Relaxed structures: amorphous Al78Ta14Zr8 oxide

A learned potential made each cell by melting and quenching, and DFT then relaxed it at 0 K.

A cell of the glass, with its volume free (Al29O62Ta5Zr3), relaxed in r2SCAN+rVV10:
99
Lattice="10.4327 0 0 0 10.4327 0 0 0 10.4327" pbc="T T T"
O 6.117 4.241 0.024
O 8.686 9.211 0.036
Al 10.414 5.884 0.099
O 9.604 4.399 0.513
O 3.444 6.192 0.471
O 3.701 8.835 0.747
Ta 4.983 0 0.902
O 7.763 7.03 0.965
Al 4.916 3.352 1.07
O 5.954 1.694 1.214
O 8.764 1.987 1.427
O 6.293 9.054 1.381
Zr 1.946 9.885 1.393
O 0.094 6.979 1.506
Al 9.297 8.351 1.466
O 1.518 1.297 2.021
O 5.143 4.908 2.104
O 10.154 9.862 2.126
Al 10.211 1.212 2.17
Al 3.816 6.032 2.202
O 3.883 2.732 2.32
Al 7.31 1.714 2.45
O 3.917 0.052 2.494
Zr 6.742 7.838 2.941
O 2.283 5.654 2.977
Al 1.064 6.966 2.983
O 1.843 8.538 3.09
O 8.665 8.297 3.207
O 4.655 7.175 3.269
O 7.328 0.225 3.408
Al 6.205 4.631 3.446
O 6.871 3.041 3.462
O 7.384 5.928 3.594
O 9.58 1.328 3.827
Ta 3.528 1.578 3.753
Al 9.092 9.923 4
O 0.085 3.94 4.406
O 0.384 6.416 4.49
O 2.253 0.516 4.615
O 2.784 3.23 4.6
O 5.067 1.162 4.677
O 6.013 8.727 4.735
Ta 1.817 4.738 4.831
Al 1.757 9.314 4.754
Al 4.465 7.785 4.923
Al 9.593 2.576 5.043
O 5.423 4.499 4.987
Al 6.526 0.141 5.127
Zr 8.975 5.666 5.066
O 0.071 9.47 5.135
O 8.283 3.73 5.458
O 3.253 5.857 5.619
O 8.214 9.94 5.623
Al 6.579 3.268 5.673
O 2.996 8.409 5.659
O 7.858 6.979 6.155
O 6.905 1.656 6.298
O 10.276 1.641 6.413
Al 4.809 5.263 6.537
O 5.131 7.11 6.506
Al 9.702 10.269 6.605
O 1.433 4.206 6.694
Al 6.659 8.191 6.685
O 5.991 9.869 6.923
O 9.536 5.477 7.002
Al 3.062 7.098 7.073
O 6.009 4.125 7.2
O 1.328 6.863 7.33
Al 1.03 2.566 7.368
O 2.486 1.922 7.905
Al 0.608 5.314 7.881
O 0.199 9.442 7.888
Al 8.485 6.588 7.954
Ta 6.744 0.776 8.074
O 3.786 5.541 8.071
O 8.588 0.262 8.195
O 7.482 8.046 8.319
O 0.005 3.423 8.562
Al 1.101 8.102 8.633
O 2.995 8.067 8.62
O 5.405 2.082 8.659
Al 6.567 3.795 8.802
O 7.596 5.37 8.922
O 7.792 2.527 9.025
Al 3.663 1.994 9.105
O 9.949 6.882 9.128
Al 9.88 10.041 9.437
Al 3.096 5.006 9.605
O 1.382 5.304 9.565
O 6.12 10.086 9.593
Ta 9.385 2.778 10.008
O 5.69 7.237 9.963
Al 3.993 7.634 9.985
Al 7.053 8.542 10.043
O 10.402 1.19 10.098
O 3.662 3.454 10.142
O 0.94 9.064 10.221
O 3.553 0.719 10.302
Al 6.791 5.9 10.407

A cell of the glass, with its volume free (Al29O62Ta5Zr3), relaxed in r2SCAN+rVV10:
99
Lattice="10.2887 0 0 0 10.2887 0 0 0 10.2887" pbc="T T T"
Al 5.165 7.565 0.001
Al 0.98 1.354 0.18
O 3.549 8.422 0.171
Al 3.426 10.151 0.363
O 7.108 1.986 0.691
O 4.482 3.314 0.898
O 10.082 5.101 0.901
O 4.91 6.043 1.001
Al 7.855 8.353 1.246
O 2.063 0.529 1.335
O 9.96 1.842 1.336
Al 8.281 5.173 1.332
O 9.683 8.064 1.35
O 4.785 0.434 1.405
O 1.726 3.657 1.383
Al 5.48 2.039 1.479
Ta 3.485 4.756 1.497
Al 0.539 6.705 1.617
Al 8.339 1.169 1.742
O 5.868 8.286 1.691
O 7.676 6.663 1.982
Al 0.027 3.488 2.128
O 2.26 6.517 2.113
Al 5.951 6.52 2.409
O 7.892 9.818 2.358
O 8.535 3.88 2.46
Al 5.1 9.536 2.675
Al 2.017 0.002 2.976
O 3.378 9.164 3.026
O 5.8 2.296 3.137
O 6.169 4.92 3.16
O 8.222 1.694 3.443
O 3.453 4.284 3.423
O 0.011 6.358 3.387
Al 3.014 7.445 3.369
O 4.58 6.79 3.536
O 0.667 3.73 3.775
O 0.733 9.475 3.855
Ta 7.125 3.34 3.975
O 2.064 1.36 4.143
Al 2.315 3.171 4.197
O 5.792 9.911 4.219
Al 0.26 7.746 4.503
Zr 7.945 10.131 4.482
Al 4.972 5.376 4.606
Al 10.102 4.985 4.738
O 2.08 7.499 4.825
O 8.322 4.888 4.891
O 8.814 8.271 4.884
O 5.611 3.8 5.235
Al 0.969 0.445 5.287
O 9.546 0.738 5.399
O 6.193 6.568 5.381
O 7.54 2.379 5.732
O 2.608 3.385 5.89
O 0.016 6.424 5.906
Al 5.275 9.954 5.934
Zr 8.042 6.618 5.983
O 10.186 3.631 6.239
O 4.072 5.639 6.224
Al 2.599 8.112 6.387
O 4.329 8.492 6.382
O 7.012 9.892 6.393
O 1.432 9.483 6.47
O 4.62 1.116 6.649
Ta 9.019 2.176 6.805
Al 5.193 6.857 7.023
O 0.846 1.46 7.106
Zr 4.802 3.82 7.077
Ta 1.56 3.29 7.497
O 6.894 7.65 7.49
O 8.917 0.389 7.836
O 6.13 5.235 7.764
Al 0.229 6.587 7.764
O 1.965 7.248 7.752
Al 0.335 10.026 7.816
O 8.78 6.017 7.909
O 9.796 8.346 8.17
O 3.229 3.478 8.291
O 0.858 4.945 8.313
Ta 7.542 9.303 8.334
Al 4.81 1.111 8.382
O 8.484 2.882 8.437
O 5.74 2.615 8.617
O 4.473 7.038 8.712
Al 7.287 6.03 8.838
O 5.972 10.093 8.867
O 3.374 0.827 9.264
O 0.965 2.74 9.401
Al 2.72 7.085 9.378
Al 7.16 3.068 9.532
O 0.724 10.15 9.548
O 6.978 7.51 9.879
Al 1.15 4.434 10.042
Al 10.134 8.641 10.004
O 7.427 4.739 10.14
O 2.676 5.38 10.108
O 1.028 7.272 10.1
O 8.419 9.505 10.121

A cell of the glass, with its volume free (Al29O62Ta5Zr3), relaxed in r2SCAN+rVV10:
99
Lattice="10.4296 0 0 0 10.4296 0 0 0 10.4296" pbc="T T T"
O 7.282 9.68 0.353
O 1.592 0.09 0.542
Al 3.061 7.636 0.58
O 2.402 3.484 0.674
O 1.329 7.725 0.706
O 5.091 3.241 0.828
O 8.81 4.023 0.753
O 9.424 1.32 0.92
Al 6.99 3.718 0.938
O 3.27 5.914 0.866
O 9.597 8.857 0.938
Al 3.443 0.048 1.008
O 5.25 0.412 1.135
Al 0.041 10.352 1.23
Al 7.143 6.655 1.503
O 3.693 8.79 1.672
Al 10.347 7.401 1.771
O 0.705 5.654 1.938
O 8.822 6.462 1.931
Al 6.359 9.689 1.993
Ta 3.624 2.921 2.068
O 6.544 5.098 2.05
Al 9.6 4.792 2.201
O 6.137 7.88 2.24
O 3.068 1.226 2.323
Al 2.365 5.642 2.385
O 7.496 2.937 2.632
O 7.63 0.111 2.815
Ta 8.788 1.509 2.838
O 10.265 3.192 2.93
O 0.081 0.251 2.961
Al 4.592 8.033 3.136
O 2.638 4.135 3.265
O 3.36 6.735 3.363
O 0.189 7.837 3.503
O 5.001 3.039 3.571
Al 6.492 4.149 3.632
O 5.191 9.733 3.554
O 9.637 5.203 4.157
Ta 0.698 3.682 4.576
O 5.742 5.407 4.649
O 9.024 1.361 4.707
O 2.764 9.764 4.826
Zr 0.849 10.388 4.788
O 1.51 2.022 4.982
Ta 9.723 7.016 4.951
O 7.938 7.357 4.987
Zr 3.878 5.733 5.143
O 4.928 7.743 5.145
O 1.677 5.222 5.219
Al 5.242 2.745 5.337
O 6.966 3.196 5.262
Ta 4.609 9.784 5.361
O 4.96 1.125 5.929
O 10.296 8.754 5.886
Al 8.404 2.43 5.968
O 9.994 3.264 6.113
O 4.078 3.818 6.095
Al 6.616 7.499 6.232
O 6.571 9.342 6.277
O 0.233 0.606 6.649
O 10.35 6.261 6.719
O 2.944 6.621 6.81
Al 1.524 5.534 7.108
Al 0.89 2.186 7.156
O 3.941 9.454 7.225
O 8.041 1.588 7.449
O 1.704 3.784 7.381
O 7.72 6.484 7.484
Al 10.137 9.569 7.459
Al 7.278 10.412 7.513
Al 3.372 3.196 7.614
O 2.588 1.475 7.668
O 5.439 7.089 7.727
Al 3.839 7.791 7.787
Al 4.292 0.639 8.099
Al 9.294 5.994 8.13
O 4.863 2.367 8.258
O 8.587 9.503 8.337
O 9.257 4.307 8.546
O 5.946 0.11 8.618
O 1.009 9.328 8.608
Al 6.576 6.28 8.83
O 0.396 1.764 8.923
O 3.746 4.429 8.917
O 1.395 5.87 8.952
Al 1.752 0.507 9.223
O 9.717 7.343 9.217
O 3.061 7.837 9.314
Al 1.07 7.663 9.374
Al 5.182 3.542 9.492
Zr 9.095 2.679 9.581
O 6.437 4.73 9.629
O 3.505 0.337 9.66
Al 2.482 4.893 10.016
Al 8.454 8.561 9.975
Al 6.367 0.623 10.229
O 7.099 2.246 10.175
O 7.234 7.17 10.205

A cell of the glass, with its volume free (Al29O62Ta5Zr3), relaxed in r2SCAN+rVV10:
99
Lattice="10.3682 0 0 0 10.3682 0 0 0 10.3682" pbc="T T T"
O 9.102 1.346 0.105
Ta 4.397 0.844 0.246
O 0.705 2.887 0.154
O 5.961 4.925 0.189
Al 9.432 9.895 0.155
O 0.883 0.009 0.253
Al 6.903 3.412 0.297
O 6.254 0.251 0.365
O 5.215 2.611 0.447
Al 1.598 4.349 0.378
O 8.652 4.363 0.382
O 0.57 5.739 0.505
O 5.966 7.622 0.729
Al 4.045 7.715 1.001
O 2.108 7.991 1.005
Al 9.359 2.793 1.078
O 4.033 9.5 1.22
Zr 4.295 4.324 1.37
O 8.26 9.371 1.372
O 3.101 1.362 1.479
Al 9.661 5.386 1.686
O 7.561 2.642 1.815
O 8.796 6.91 1.862
Al 7.22 7.757 1.945
Zr 2.059 9.93 1.893
O 2.339 3.95 1.971
O 4.124 6.254 2.084
Al 7.145 0.072 2.309
O 10.031 3.761 2.426
O 0.866 1.361 2.798
O 0.315 9.223 2.856
O 5.74 1.089 3.002
Al 1.214 3.048 3.005
O 5.435 4.089 3.027
O 6.605 6.417 3.048
Al 9.876 7.686 3.024
O 0.424 6.197 3.142
O 6.705 8.933 3.219
Al 6.53 2.705 3.284
O 8.438 0.694 3.51
Al 10.14 0.337 3.654
O 2.964 10.143 3.823
Ta 5.063 6.129 3.963
Al 4.345 0.856 4.061
O 4.111 7.797 4.236
O 3.824 2.492 4.34
Al 1.316 5.484 4.431
O 3.089 5.411 4.51
O 8.983 7.906 4.525
O 1.393 3.699 4.645
Al 7.271 8.468 4.857
O 7.078 2.449 4.964
O 1.318 8.291 5.269
O 10.167 0.673 5.39
Al 8.213 0.929 5.364
Ta 3.067 8.88 5.434
O 6.32 7.096 5.506
Ta 3.303 3.751 5.628
O 5.189 4.819 5.576
O 4.49 0.172 5.753
Al 10.14 7.61 5.842
O 7.344 9.881 5.804
O 0.475 5.976 5.9
O 2.339 2.187 6.58
Al 0.981 1.017 6.652
Al 6.169 5.845 6.689
O 3.811 7.958 6.896
O 2.289 10.18 6.921
O 8.355 1.738 6.974
O 4.587 2.844 6.956
Zr 6.7 2.889 6.958
O 7.442 4.761 7.225
O 2.648 4.855 7.223
O 9.266 7.833 7.23
Ta 3.896 1.048 7.407
Al 0.947 5.457 7.515
O 5.883 1.189 8.058
O 5.206 6.037 8.139
O 0.251 1.308 8.233
O 10.123 4.525 8.273
Al 4.698 8.225 8.336
O 6.472 8.387 8.542
Al 3.358 5.853 8.616
O 1.668 6.669 8.625
Al 8.853 1.482 8.656
Al 8.464 8.065 8.687
Al 8.527 4.762 8.849
O 4.427 9.918 8.854
O 8.324 10.042 8.92
O 7.64 2.994 9.017
Al 6.516 10.131 9.003
O 2.996 1.493 9.205
O 7.878 6.413 9.224
Al 1.252 1.458 9.691
Al 6.167 6.485 9.738
O 3.999 7.268 9.651
O 9.877 8.257 9.876
O 3.121 4.694 9.963
Al 0.984 7.317 10.147

A cell of the glass, with its volume free (Al28O63Ta6Zr3), relaxed in r2SCAN+rVV10:
100
Lattice="10.3427 0 0 0 10.3427 0 0 0 10.3427" pbc="T T T"
O 1.11 1.818 0.166
Al 0.468 0.187 0.286
Ta 1.5 3.593 0.269
O 7.973 4.226 0.384
O 6.175 1.856 0.498
O 7.86 6.711 0.528
Al 4.323 6.24 0.593
O 5.043 7.932 0.569
O 10.318 7.916 0.588
O 2.632 6.766 0.71
O 9.035 0.435 0.808
O 3.499 2.752 1.184
Ta 4.867 1.818 1.828
O 4.187 0.072 1.858
O 10.083 3.33 1.943
O 1.899 4.617 1.879
O 0.873 10.051 2.041
O 6.768 9.899 2.058
Ta 8.405 3.913 2.194
O 4.364 5.705 2.245
Al 8.056 7.082 2.25
Ta 5.269 8.854 2.4
Al 2.653 6.272 2.534
Al 0.365 8.393 2.558
O 7.66 2.186 2.677
O 8.927 8.509 2.741
Zr 8.681 0.294 2.791
O 6.436 7.201 2.868
O 8.908 5.716 3.035
O 3.457 7.973 3.023
O 1.002 6.8 3.079
O 6.564 4.301 3.304
Al 1.908 3.684 3.366
Al 5.597 5.745 3.477
Al 1.39 0.404 3.698
O 2.342 2.034 3.682
O 5.114 2.081 3.82
O 10.147 1.309 3.853
O 2.918 4.988 4.067
Al 10.339 5.814 4.183
O 0.616 9.139 4.246
Al 6.833 2.715 4.328
O 0.567 4.133 4.423
O 5.293 9.159 4.358
O 7.464 0.692 4.586
Al 3.532 8.661 4.646
O 8.524 3.527 4.746
O 2.893 10.32 4.728
Al 3.718 1.607 4.927
Al 10.038 2.663 4.982
O 5.051 6.173 5.098
O 2.903 7.352 5.682
O 10.3 6.69 5.751
Al 0.049 8.516 5.77
Ta 3.381 5.242 5.872
O 3.318 3.085 5.983
Ta 6.696 10.08 5.984
O 6.652 3.14 6.117
O 8.658 8.824 6.096
O 7.444 6.028 6.162
O 5.017 0.667 6.251
Al 8.027 4.369 6.33
O 10.253 1.869 6.475
Al 5.734 6.412 6.817
O 6.301 8.338 6.777
O 1.836 5.13 6.854
O 1.281 9.005 6.924
O 4.85 4.797 7.115
Al 8.022 7.458 7.105
O 7.643 0.561 7.426
O 9.502 4.503 7.351
Al 2.718 7.851 7.389
Al 0.327 5.932 7.533
Al 5.843 3.472 7.644
Al 9.351 1.146 7.696
Al 3.04 2.916 7.783
O 4.29 7.032 7.821
O 2.548 1.231 7.862
Al 4.29 0.641 7.958
O 3.581 9.312 8.024
Al 1.625 10.125 8.242
O 4.7 2.372 8.266
O 9.333 7.073 8.283
O 7.252 4.258 8.372
O 6.752 6.759 8.453
O 1.565 6.99 8.493
O 10.265 0.106 8.759
Zr 5.454 8.377 8.935
O 5.571 0.034 9.033
O 8.697 2.148 9.008
Al 8.95 3.869 9.028
O 2.575 3.875 9.136
O 7.636 8.992 9.496
Zr 7.435 0.677 9.794
O 0.082 4.523 9.755
Al 6.912 5.48 9.776
Al 8.872 7.773 9.863
O 1.81 9.458 9.915
O 5.271 5.179 10.058
Al 1.538 7.717 10.09

A cell of the glass, with its volume free (Al29O62Ta5Zr3), relaxed in r2SCAN+rVV10:
99
Lattice="10.3961 0 0 0 10.3961 0 0 0 10.3961" pbc="T T T"
O 1.939 6.076 0.069
O 5.106 7.561 0.066
Al 3.327 2.466 0.268
Al 9.415 4.112 0.254
O 8.918 5.96 0.33
Al 6.161 4.189 0.458
O 7.801 3.505 0.562
O 4.529 3.598 0.951
O 2.098 8.659 0.975
O 0.631 0.452 1.382
O 6.527 5.605 1.516
Al 5.723 7.119 1.639
O 4.279 9.906 1.602
O 2.863 1.76 1.813
O 10.172 4.222 1.888
Zr 1.13 5.72 1.905
Al 8.293 6.427 1.91
O 7.26 7.901 2.132
Ta 2.22 10.192 2.074
O 9.989 7.103 2.344
Al 4.066 3.239 2.673
O 2.743 4.606 2.686
O 4.341 7.199 2.655
O 6.983 0.358 2.824
O 5.182 1.948 3.012
Al 5.038 0.158 3.124
Al 7.439 9.159 3.332
O 8.346 5.536 3.439
O 9.573 1.965 3.526
O 1.792 6.819 3.471
O 1.295 9.344 3.619
O 4.928 4.542 3.68
Ta 9.362 3.802 3.799
Ta 3.565 6.014 3.815
Al 0.171 7.958 3.761
O 3.347 0.177 3.946
Al 6.759 1.729 3.94
O 7.329 3.351 3.904
O 9.095 9.232 4.017
O 5.759 9.065 4.066
O 0.683 4.255 4.375
Al 9.46 0.556 4.574
Zr 6.756 5.126 4.76
O 5.565 1.097 5.22
O 4.995 6.376 5.165
O 7.98 1.072 5.344
O 3.137 2.999 5.323
Ta 2.138 10.026 5.378
O 0.567 0.626 5.477
O 7.361 7.241 5.523
O 0.171 7.404 5.493
O 3.166 8.288 5.585
Al 1.836 4.082 5.651
O 8.771 4.352 5.654
O 2.696 5.717 5.743
Zr 5.496 8.259 5.885
Al 4.237 1.912 6.043
Al 8.933 7.55 6.318
O 5.832 4.538 6.541
Al 1.804 7.358 6.458
Al 6.783 0.878 6.589
O 3.208 0.608 6.769
Al 4.334 5.556 6.789
O 0.848 4.134 7.105
O 1.384 9.103 7.077
O 6.349 9.594 7.101
O 8.941 9.059 7.256
O 5.42 2.096 7.381
Al 9.405 4.509 7.359
O 9.098 6.277 7.544
O 5.011 7.028 7.596
O 3.494 4.459 7.926
O 8.025 3.593 8.089
Al 6.223 3.771 8.069
O 2.038 6.706 8.096
O 7.456 1.022 8.296
Al 10.337 9.431 8.284
Al 2.651 0.118 8.425
Al 7.576 9.555 8.672
Ta 1.808 4.8 8.801
O 1.007 0.379 8.936
Al 5.518 1.184 8.976
Al 5.969 6.861 9.067
O 7.513 7.744 9.107
O 10.239 4.754 9.153
Al 9.142 6.874 9.24
O 3.211 9.005 9.163
O 6.038 5.127 9.267
O 0.178 7.959 9.313
O 3.748 1.205 9.437
Al 7.964 2.392 9.438
O 6.108 2.687 9.608
O 9.084 10.034 9.612
Al 1.925 7.759 9.728
O 5.928 10.007 9.651
O 9.647 2.347 9.997
O 2.033 3.384 9.985
Al 10.263 0.768 10.263
Al 4.523 9.229 10.377
